Relaxed crystal structures

BiTe3 (R-3m), relaxed in r2SCAN+rVV10:
{"group": "R-3m", "cell": {"a": 4.335, "c": 50.74}, "sites": [["Bi", "6c", 0, 0, 0.3741], ["Te", "3a", 0, 0, 0], ["Te", "6c", 0, 0, 0.2581], ["Te", "6c", 0, 0, 0.132], ["Te", "3b", 0, 0, 0.5]]}
